Relaxed point defects in CoNi7Si8 (P-1)

Each is one defect in a periodic cell, named by the atoms that it adds and removes. Nearby atoms may have rearranged, and its site needn't be the most stable one. Unless it was free, the lattice is the bulk crystal's, which may come from another functional.

P in place of one Si atom (Co4Ni28PSi31), relaxed in PBEsol:
64
Lattice="-4.1035 3.7508 6.6177 8.2079 -7.5034 0.0003 2.7847 11.3047 6.6178" pbc="T T T"
Si 6.411 -4.645 2.477
Ni 3.369 -3.013 2.478
Si 6.793 -1.467 2.478
Si 2.329 -0.884 2.485
Ni 4.579 -0.672 2.492
Si 2.718 2.268 2.505
Ni 0.461 3.096 2.491
Co -0.797 0.748 2.55
Ni 7.077 -3.072 4.119
Si 4.873 -2.27 4.136
Ni 2.985 0.674 4.135
Si 5.246 0.934 4.121
Si 0.769 1.516 4.115
Co 4.2 3.022 4.144
Si 1.121 4.665 4.136
Ni 8.295 -0.713 4.151
Ni -0.779 0.739 5.73
Ni 3.374 -3.02 5.781
Si 6.788 -1.511 5.796
Si 2.346 -0.895 5.791
Ni 4.592 -0.667 5.789
Ni 6.811 0.754 5.809
Si 2.7 2.256 5.768
Si 10.229 2.282 5.783
Si -1.796 2.899 5.794
Si 5.759 2.889 5.778
Ni 0.459 3.085 5.779
Ni 8.015 3.108 5.788
Ni 2.702 4.516 5.795
Si 6.13 6.014 5.785
Si 1.676 6.644 5.795
Ni 3.932 6.887 5.755
Ni 2.962 0.687 7.444
Si 5.211 0.911 7.446
Si 0.742 1.524 7.423
Ni 4.188 3.041 7.437
Ni 6.429 4.466 7.448
Ni 0.082 6.797 7.438
Ni 7.624 6.82 7.42
Si 4.563 8.437 7.448
Ni -1.126 4.445 7.461
Si 1.13 4.655 7.458
Si 8.694 4.672 7.454
Si -3.379 5.269 7.488
Si 4.191 5.307 7.453
Ni 2.307 8.213 7.456
Si 0.101 9.067 7.457
Ni 3.518 10.571 7.454
Si 5.767 2.901 9.099
Co 2.696 4.518 9.084
Si 6.144 6.043 9.104
Si 1.655 6.601 9.113
Ni 3.916 6.871 9.097
Ni -1.402 8.274 9.088
Si 2.034 9.806 9.108
Ni -0.182 10.631 9.145
Si 4.168 5.288 10.732
Ni 2.319 8.203 10.737
P 0.434 12.252 10.734
Ni 6.443 4.47 10.753
Co 7.653 6.775 10.758
Si 4.564 8.429 10.753
Si 0.104 8.996 10.757
Ni 3.534 10.559 10.771
